Relaxed structures from a DFT study of Mo((CH3)3CNH)(NH2) adsorbed on Mo/N-terminated β-Mo2N(001)

They can include metastable forms and reference structures, such as a clean host or a free molecule. Learned potentials proposed many of the starting structures, and made any amorphous part.

A slab (C4H12Mo73N38), relaxed in rev-vdW-DF2 with the first 72 atoms held:
127
Lattice="12.0037 0 0 -3.0009 9.0027 0 0 0 27.5" pbc="T T F"
Mo 1.511 1.5 6
Mo 7.512 1.5 6
Mo -1.49 4.501 6
Mo 4.511 4.501 6
Mo 1.51 7.502 6
Mo 7.512 7.502 6
N 0.01 0 6.094
N 6.012 0 6.094
N 3.011 3.001 6.094
N 9.013 3.001 6.094
N 0.01 6.002 6.094
N 6.012 6.002 6.094
Mo 4.511 1.5 6.189
Mo 10.513 1.5 6.189
Mo 1.511 4.501 6.189
Mo 7.512 4.501 6.189
Mo -1.49 7.502 6.189
Mo 4.511 7.502 6.189
Mo 3.011 0 7.997
Mo 9.013 0 7.997
Mo 0.01 3.001 7.997
Mo 6.012 3.001 7.997
Mo 3.011 6.002 7.997
Mo 9.013 6.002 7.997
N 1.511 1.5 8.091
N 7.512 1.5 8.091
N -1.49 4.501 8.091
N 4.511 4.501 8.091
N 1.51 7.502 8.091
N 7.512 7.502 8.091
Mo 0.01 0 8.185
Mo 6.012 0 8.185
Mo 3.011 3.001 8.185
Mo 9.013 3.001 8.185
Mo 0.01 6.002 8.185
Mo 6.012 6.002 8.185
Mo 4.511 1.5 9.993
Mo 10.513 1.5 9.993
Mo 1.511 4.501 9.993
Mo 7.512 4.501 9.993
Mo -1.49 7.502 9.993
Mo 4.511 7.502 9.993
N 3.011 0 10.088
N 9.013 0 10.088
N 0.01 3.001 10.088
N 6.012 3.001 10.088
N 3.011 6.002 10.088
N 9.013 6.002 10.088
Mo 1.511 1.5 10.182
Mo 7.512 1.5 10.182
Mo -1.49 4.501 10.182
Mo 4.511 4.501 10.182
Mo 1.51 7.502 10.182
Mo 7.512 7.502 10.182
Mo 0.01 0 11.99
Mo 6.012 0 11.99
Mo 3.011 3.001 11.99
Mo 9.013 3.001 11.99
Mo 0.01 6.002 11.99
Mo 6.012 6.002 11.99
N 4.511 1.5 12.084
N 10.513 1.5 12.084
N 1.511 4.501 12.084
N 7.512 4.501 12.084
N -1.49 7.502 12.084
N 4.511 7.502 12.084
Mo 3.011 0 12.178
Mo 9.013 0 12.178
Mo 0.01 3.001 12.178
Mo 6.012 3.001 12.178
Mo 3.011 6.002 12.178
Mo 9.013 6.002 12.178
N -0.002 0.017 14.041
N 6.014 6 14.045
N 3.027 8.986 14.035
Mo 1.531 1.503 14.142
N 3.027 2.989 14.067
N 9.015 3.004 14.052
Mo 4.513 4.481 14.144
N 0 6.008 14.066
Mo 1.49 7.506 14.126
Mo 7.501 7.512 14.143
Mo 7.515 1.487 14.152
Mo 10.462 1.455 14.249
Mo -1.497 4.528 14.156
Mo 1.52 4.497 14.235
Mo -1.482 7.515 14.246
Mo 4.514 1.484 14.256
Mo 7.511 4.496 14.252
Mo 4.566 7.539 14.253
Mo 3.014 0.001 15.978
Mo 6.019 0.032 16.045
Mo 9.038 0.011 15.973
Mo -0.015 2.98 16.007
Mo 6.018 3.012 15.988
Mo 8.97 2.998 16.045
Mo 3.022 6.046 16.018
Mo 6.071 5.998 16.041
Mo 9.014 6.002 15.987
Mo -2.978 8.938 16.033
Mo 0.104 5.869 16.119
Mo 2.883 3.119 16.171
N 1.493 7.545 16.237
N 1.51 1.439 16.267
N 7.522 1.49 16.327
N 4.579 4.49 16.266
N 10.446 4.506 16.295
N 7.509 7.509 16.339
Mo 1.576 4.468 17.804
N 0.105 3.053 18.177
N 3.028 5.911 18.222
H 2.591 8.822 18.212
H 3.954 5.47 18.341
H 4.344 8.275 18.371
H 0.367 2.134 18.555
H -0.788 3.34 18.595
H 0.763 7.3 18.882
C 3.361 8.334 18.863
C 2.877 6.942 19.302
H 6.448 0.012 19.725
C 1.409 7.034 19.733
H 1.056 6.074 20.151
H 4.802 6.446 20.205
C 3.738 6.483 20.489
H 1.285 7.801 20.514
H 3.432 5.478 20.818
H 3.635 7.172 21.34

A slab (C4H12Mo73N38), relaxed in rev-vdW-DF2 with the first 72 atoms held:
127
Lattice="12.0037 0 0 -3.0009 9.0027 0 0 0 27.5" pbc="T T F"
Mo 1.511 1.5 6
Mo 7.512 1.5 6
Mo -1.49 4.501 6
Mo 4.511 4.501 6
Mo 1.51 7.502 6
Mo 7.512 7.502 6
N 0.01 0 6.094
N 6.012 0 6.094
N 3.011 3.001 6.094
N 9.013 3.001 6.094
N 0.01 6.002 6.094
N 6.012 6.002 6.094
Mo 4.511 1.5 6.189
Mo 10.513 1.5 6.189
Mo 1.511 4.501 6.189
Mo 7.512 4.501 6.189
Mo -1.49 7.502 6.189
Mo 4.511 7.502 6.189
Mo 3.011 0 7.997
Mo 9.013 0 7.997
Mo 0.01 3.001 7.997
Mo 6.012 3.001 7.997
Mo 3.011 6.002 7.997
Mo 9.013 6.002 7.997
N 1.511 1.5 8.091
N 7.512 1.5 8.091
N -1.49 4.501 8.091
N 4.511 4.501 8.091
N 1.51 7.502 8.091
N 7.512 7.502 8.091
Mo 0.01 0 8.185
Mo 6.012 0 8.185
Mo 3.011 3.001 8.185
Mo 9.013 3.001 8.185
Mo 0.01 6.002 8.185
Mo 6.012 6.002 8.185
Mo 4.511 1.5 9.993
Mo 10.513 1.5 9.993
Mo 1.511 4.501 9.993
Mo 7.512 4.501 9.993
Mo -1.49 7.502 9.993
Mo 4.511 7.502 9.993
N 3.011 0 10.088
N 9.013 0 10.088
N 0.01 3.001 10.088
N 6.012 3.001 10.088
N 3.011 6.002 10.088
N 9.013 6.002 10.088
Mo 1.511 1.5 10.182
Mo 7.512 1.5 10.182
Mo -1.49 4.501 10.182
Mo 4.511 4.501 10.182
Mo 1.51 7.502 10.182
Mo 7.512 7.502 10.182
Mo 0.01 0 11.99
Mo 6.012 0 11.99
Mo 3.011 3.001 11.99
Mo 9.013 3.001 11.99
Mo 0.01 6.002 11.99
Mo 6.012 6.002 11.99
N 4.511 1.5 12.084
N 10.513 1.5 12.084
N 1.511 4.501 12.084
N 7.512 4.501 12.084
N -1.49 7.502 12.084
N 4.511 7.502 12.084
Mo 3.011 0 12.178
Mo 9.013 0 12.178
Mo 0.01 3.001 12.178
Mo 6.012 3.001 12.178
Mo 3.011 6.002 12.178
Mo 9.013 6.002 12.178
N 3.013 3.004 14.02
N 6.028 5.983 14.043
N 3.017 8.998 14.031
N 0.015 0.003 14.067
Mo 7.532 1.462 14.06
N 9.01 2.997 14.052
Mo 4.475 4.52 14.076
N 0.001 6.015 14.065
Mo 1.544 1.513 14.175
Mo 4.468 1.459 14.247
Mo 10.491 4.513 14.169
Mo 7.589 4.563 14.231
Mo 1.513 7.545 14.173
Mo 7.537 7.482 14.16
Mo 10.497 1.481 14.264
Mo 1.516 4.523 14.251
Mo -1.52 7.48 14.258
Mo 4.519 7.48 14.25
Mo -0.015 3 15.97
Mo 3.021 6 15.959
Mo 6.043 6.035 16.036
Mo 9.01 5.988 15.998
Mo 6.025 8.996 15.966
Mo 11.984 0.001 16.063
Mo 3.091 0.102 16.057
Mo 2.997 2.948 16.122
Mo 9.058 3.018 16.057
Mo 0.014 5.964 16.053
Mo 2.928 8.96 16.129
N 7.575 1.472 16.177
N 4.514 4.554 16.203
N 1.445 1.499 16.319
Mo 5.901 2.875 16.286
N 1.466 7.444 16.319
N -1.489 4.513 16.367
N 7.537 7.491 16.357
Mo 4.802 1.735 17.923
N 6.169 0.171 18.309
N 3.188 3.029 18.289
H 2.922 6.339 18.322
H 7.144 0.509 18.367
H 3.367 3.981 18.626
H 2.374 2.657 18.79
H 4.578 6.905 18.752
H 0.908 7.739 18.846
C 3.539 6.831 19.107
C 2.957 8.214 19.435
C 1.463 8.067 19.738
H 3.508 6.174 19.992
H 4.029 0.019 20.083
H 1.31 7.324 20.537
H 4.766 8.857 20.478
C 3.684 8.777 20.666
H 6.304 0.779 20.907
H 3.535 8.131 21.544

A slab (C4H12Mo73N38), relaxed in rev-vdW-DF2 with the first 72 atoms held:
127
Lattice="12.0037 0 0 -3.0009 9.0027 0 0 0 27.5" pbc="T T F"
Mo 1.511 1.5 6
Mo 7.512 1.5 6
Mo -1.49 4.501 6
Mo 4.511 4.501 6
Mo 1.51 7.502 6
Mo 7.512 7.502 6
N 0.01 0 6.094
N 6.012 0 6.094
N 3.011 3.001 6.094
N 9.013 3.001 6.094
N 0.01 6.002 6.094
N 6.012 6.002 6.094
Mo 4.511 1.5 6.189
Mo 10.513 1.5 6.189
Mo 1.511 4.501 6.189
Mo 7.512 4.501 6.189
Mo -1.49 7.502 6.189
Mo 4.511 7.502 6.189
Mo 3.011 0 7.997
Mo 9.013 0 7.997
Mo 0.01 3.001 7.997
Mo 6.012 3.001 7.997
Mo 3.011 6.002 7.997
Mo 9.013 6.002 7.997
N 1.511 1.5 8.091
N 7.512 1.5 8.091
N -1.49 4.501 8.091
N 4.511 4.501 8.091
N 1.51 7.502 8.091
N 7.512 7.502 8.091
Mo 0.01 0 8.185
Mo 6.012 0 8.185
Mo 3.011 3.001 8.185
Mo 9.013 3.001 8.185
Mo 0.01 6.002 8.185
Mo 6.012 6.002 8.185
Mo 4.511 1.5 9.993
Mo 10.513 1.5 9.993
Mo 1.511 4.501 9.993
Mo 7.512 4.501 9.993
Mo -1.49 7.502 9.993
Mo 4.511 7.502 9.993
N 3.011 0 10.088
N 9.013 0 10.088
N 0.01 3.001 10.088
N 6.012 3.001 10.088
N 3.011 6.002 10.088
N 9.013 6.002 10.088
Mo 1.511 1.5 10.182
Mo 7.512 1.5 10.182
Mo -1.49 4.501 10.182
Mo 4.511 4.501 10.182
Mo 1.51 7.502 10.182
Mo 7.512 7.502 10.182
Mo 0.01 0 11.99
Mo 6.012 0 11.99
Mo 3.011 3.001 11.99
Mo 9.013 3.001 11.99
Mo 0.01 6.002 11.99
Mo 6.012 6.002 11.99
N 4.511 1.5 12.084
N 10.513 1.5 12.084
N 1.511 4.501 12.084
N 7.512 4.501 12.084
N -1.49 7.502 12.084
N 4.511 7.502 12.084
Mo 3.011 0 12.178
Mo 9.013 0 12.178
Mo 0.01 3.001 12.178
Mo 6.012 3.001 12.178
Mo 3.011 6.002 12.178
Mo 9.013 6.002 12.178
N 9.015 2.993 14.046
N -0.005 6.019 14.042
N 6.024 5.979 14.048
N -2.993 9.001 14.036
Mo 1.504 1.521 14.118
Mo 7.52 1.472 14.144
N 3 3.009 14.067
Mo -1.503 4.508 14.141
Mo 1.527 7.505 14.146
N 3.024 8.991 14.067
Mo 4.512 1.494 14.236
Mo 1.518 4.516 14.249
Mo 4.491 4.5 14.159
Mo 7.568 4.543 14.25
Mo 7.528 7.501 14.151
Mo 10.512 1.488 14.256
Mo -1.537 7.459 14.252
Mo 4.511 7.489 14.251
Mo 2.954 -0.001 16.017
Mo 0.013 3.002 15.975
Mo 6.046 3.012 16.007
Mo 9.076 3.005 16.041
Mo 0.026 5.943 16.034
Mo 3.005 6 15.987
Mo 5.999 6.043 16.035
Mo 9.002 5.978 15.973
Mo 6.002 8.999 15.99
Mo 3.16 2.92 16.128
Mo 8.976 8.985 16.052
Mo 5.879 0.111 16.163
N 1.454 1.533 16.225
N 7.581 1.488 16.266
N -1.491 4.513 16.339
N 4.522 4.56 16.303
N 1.509 7.445 16.275
N 7.513 7.484 16.325
Mo 4.527 1.451 17.801
H 0.181 0.429 18.21
N 5.961 2.902 18.178
N 0.086 8.996 18.218
H 0.53 8.071 18.338
H -2.279 7.678 18.387
H 6.872 2.626 18.564
H 5.686 3.801 18.589
H 1.704 2.261 18.88
C -2.333 8.666 18.868
C 2.06 0.146 19.302
C 1.974 1.615 19.73
H 8.988 8.593 19.73
H 2.938 1.966 20.142
H -0.443 7.224 20.205
H 1.213 1.743 20.517
C -0.478 8.289 20.488
H 0.529 8.593 20.813
H -1.164 8.393 21.341

A slab (C4H12Mo73N38), relaxed in rev-vdW-DF2 with the first 72 atoms held:
127
Lattice="12.0037 0 0 -3.0009 9.0027 0 0 0 27.5" pbc="T T F"
Mo 1.511 1.5 6
Mo 7.512 1.5 6
Mo -1.49 4.501 6
Mo 4.511 4.501 6
Mo 1.51 7.502 6
Mo 7.512 7.502 6
N 0.01 0 6.094
N 6.012 0 6.094
N 3.011 3.001 6.094
N 9.013 3.001 6.094
N 0.01 6.002 6.094
N 6.012 6.002 6.094
Mo 4.511 1.5 6.189
Mo 10.513 1.5 6.189
Mo 1.511 4.501 6.189
Mo 7.512 4.501 6.189
Mo -1.49 7.502 6.189
Mo 4.511 7.502 6.189
Mo 3.011 0 7.997
Mo 9.013 0 7.997
Mo 0.01 3.001 7.997
Mo 6.012 3.001 7.997
Mo 3.011 6.002 7.997
Mo 9.013 6.002 7.997
N 1.511 1.5 8.091
N 7.512 1.5 8.091
N -1.49 4.501 8.091
N 4.511 4.501 8.091
N 1.51 7.502 8.091
N 7.512 7.502 8.091
Mo 0.01 0 8.185
Mo 6.012 0 8.185
Mo 3.011 3.001 8.185
Mo 9.013 3.001 8.185
Mo 0.01 6.002 8.185
Mo 6.012 6.002 8.185
Mo 4.511 1.5 9.993
Mo 10.513 1.5 9.993
Mo 1.511 4.501 9.993
Mo 7.512 4.501 9.993
Mo -1.49 7.502 9.993
Mo 4.511 7.502 9.993
N 3.011 0 10.088
N 9.013 0 10.088
N 0.01 3.001 10.088
N 6.012 3.001 10.088
N 3.011 6.002 10.088
N 9.013 6.002 10.088
Mo 1.511 1.5 10.182
Mo 7.512 1.5 10.182
Mo -1.49 4.501 10.182
Mo 4.511 4.501 10.182
Mo 1.51 7.502 10.182
Mo 7.512 7.502 10.182
Mo 0.01 0 11.99
Mo 6.012 0 11.99
Mo 3.011 3.001 11.99
Mo 9.013 3.001 11.99
Mo 0.01 6.002 11.99
Mo 6.012 6.002 11.99
N 4.511 1.5 12.084
N 10.513 1.5 12.084
N 1.511 4.501 12.084
N 7.512 4.501 12.084
N -1.49 7.502 12.084
N 4.511 7.502 12.084
Mo 3.011 0 12.178
Mo 9.013 0 12.178
Mo 0.01 3.001 12.178
Mo 6.012 3.001 12.178
Mo 3.011 6.002 12.178
Mo 9.013 6.002 12.178
N 9.015 2.993 14.046
N -0.005 6.019 14.042
N 6.024 5.979 14.048
N -2.993 9.001 14.036
Mo 1.504 1.521 14.119
Mo 7.52 1.472 14.144
N 3 3.009 14.068
Mo -1.503 4.508 14.141
Mo 1.527 7.506 14.146
N 3.024 8.991 14.067
Mo 4.513 1.494 14.236
Mo 1.518 4.516 14.249
Mo 4.491 4.5 14.159
Mo 7.568 4.543 14.25
Mo 7.528 7.501 14.151
Mo 10.512 1.488 14.256
Mo -1.537 7.459 14.252
Mo 4.511 7.489 14.251
Mo 2.954 -0.001 16.017
Mo 0.013 3.002 15.975
Mo 6.046 3.012 16.007
Mo 9.076 3.005 16.041
Mo 0.026 5.943 16.033
Mo 3.005 6 15.987
Mo 5.999 6.043 16.036
Mo 9.002 5.978 15.972
Mo 6.002 8.999 15.99
Mo 3.16 2.92 16.127
Mo 8.975 8.984 16.052
Mo 5.878 0.111 16.164
N 1.454 1.533 16.226
N 7.582 1.488 16.266
N -1.491 4.513 16.339
N 4.522 4.559 16.303
N 1.509 7.444 16.275
N 7.513 7.484 16.325
Mo 4.53 1.449 17.801
H 0.185 0.421 18.213
N 5.962 2.901 18.179
N 0.089 8.994 18.218
H 0.533 8.069 18.336
H -2.272 7.671 18.391
H 6.874 2.627 18.564
H 5.687 3.8 18.59
H 1.701 2.255 18.885
C -2.328 8.659 18.872
C 2.066 0.142 19.304
C 1.976 1.61 19.734
H 8.995 8.585 19.735
H 2.94 1.964 20.142
H -0.431 7.22 20.203
H 1.218 1.734 20.523
C -0.469 8.284 20.488
H 0.537 8.591 20.813
H -1.155 8.385 21.342

A slab (C4H12Mo73N38), relaxed in rev-vdW-DF2 with the first 72 atoms held:
127
Lattice="12.0037 0 0 -3.0009 9.0027 0 0 0 27.5" pbc="T T F"
Mo 1.511 1.5 6
Mo 7.512 1.5 6
Mo -1.49 4.501 6
Mo 4.511 4.501 6
Mo 1.51 7.502 6
Mo 7.512 7.502 6
N 0.01 0 6.094
N 6.012 0 6.094
N 3.011 3.001 6.094
N 9.013 3.001 6.094
N 0.01 6.002 6.094
N 6.012 6.002 6.094
Mo 4.511 1.5 6.189
Mo 10.513 1.5 6.189
Mo 1.511 4.501 6.189
Mo 7.512 4.501 6.189
Mo -1.49 7.502 6.189
Mo 4.511 7.502 6.189
Mo 3.011 0 7.997
Mo 9.013 0 7.997
Mo 0.01 3.001 7.997
Mo 6.012 3.001 7.997
Mo 3.011 6.002 7.997
Mo 9.013 6.002 7.997
N 1.511 1.5 8.091
N 7.512 1.5 8.091
N -1.49 4.501 8.091
N 4.511 4.501 8.091
N 1.51 7.502 8.091
N 7.512 7.502 8.091
Mo 0.01 0 8.185
Mo 6.012 0 8.185
Mo 3.011 3.001 8.185
Mo 9.013 3.001 8.185
Mo 0.01 6.002 8.185
Mo 6.012 6.002 8.185
Mo 4.511 1.5 9.993
Mo 10.513 1.5 9.993
Mo 1.511 4.501 9.993
Mo 7.512 4.501 9.993
Mo -1.49 7.502 9.993
Mo 4.511 7.502 9.993
N 3.011 0 10.088
N 9.013 0 10.088
N 0.01 3.001 10.088
N 6.012 3.001 10.088
N 3.011 6.002 10.088
N 9.013 6.002 10.088
Mo 1.511 1.5 10.182
Mo 7.512 1.5 10.182
Mo -1.49 4.501 10.182
Mo 4.511 4.501 10.182
Mo 1.51 7.502 10.182
Mo 7.512 7.502 10.182
Mo 0.01 0 11.99
Mo 6.012 0 11.99
Mo 3.011 3.001 11.99
Mo 9.013 3.001 11.99
Mo 0.01 6.002 11.99
Mo 6.012 6.002 11.99
N 4.511 1.5 12.084
N 10.513 1.5 12.084
N 1.511 4.501 12.084
N 7.512 4.501 12.084
N -1.49 7.502 12.084
N 4.511 7.502 12.084
Mo 3.011 0 12.178
Mo 9.013 0 12.178
Mo 0.01 3.001 12.178
Mo 6.012 3.001 12.178
Mo 3.011 6.002 12.178
Mo 9.013 6.002 12.178
N 3.023 2.983 14.041
N 8.996 3.017 14.035
N 6.01 6.004 14.045
N 11.998 0.011 14.067
Mo 1.489 1.498 14.142
Mo -1.47 4.497 14.126
Mo 4.522 4.492 14.143
N 0.02 5.996 14.066
Mo 7.511 7.523 14.144
N 3.008 8.999 14.052
Mo 4.562 1.546 14.249
Mo 7.51 1.514 14.152
Mo 1.502 4.489 14.246
Mo -1.5 7.506 14.235
Mo 1.517 7.476 14.156
Mo 10.511 1.517 14.256
Mo 7.458 4.464 14.253
Mo 4.513 7.508 14.252
Mo 3.035 0.021 16.006
Mo 6.055 0.003 16.045
Mo 0.007 3 15.978
Mo 5.986 2.99 15.973
Mo 9.005 2.969 16.045
Mo 2.998 3.066 16.033
Mo 3.009 6.002 15.987
Mo 5.953 6.005 16.041
Mo 9.001 5.958 16.018
Mo 6.006 8.992 15.988
Mo -0.084 6.135 16.119
N -1.473 4.458 16.237
Mo -2.863 8.885 16.171
N 7.502 1.511 16.326
N 1.511 1.562 16.268
N 4.514 4.495 16.339
N 1.578 7.497 16.295
N 7.444 7.514 16.266
Mo -1.555 7.535 17.803
H 9.431 3.182 18.212
N 8.996 6.093 18.222
N -0.084 8.95 18.177
H 8.07 6.535 18.341
H 7.679 3.73 18.371
H 2.654 0.866 18.555
H 0.808 8.663 18.595
C 8.662 3.671 18.863
H -0.744 4.703 18.882
C 9.146 5.062 19.302
H 8.576 2.989 19.724
C -1.39 4.97 19.733
H 7.22 5.558 20.204
H -1.038 5.93 20.15
H -1.267 4.204 20.515
C 8.284 5.521 20.488
H 8.589 6.526 20.817
H 8.386 4.832 21.339
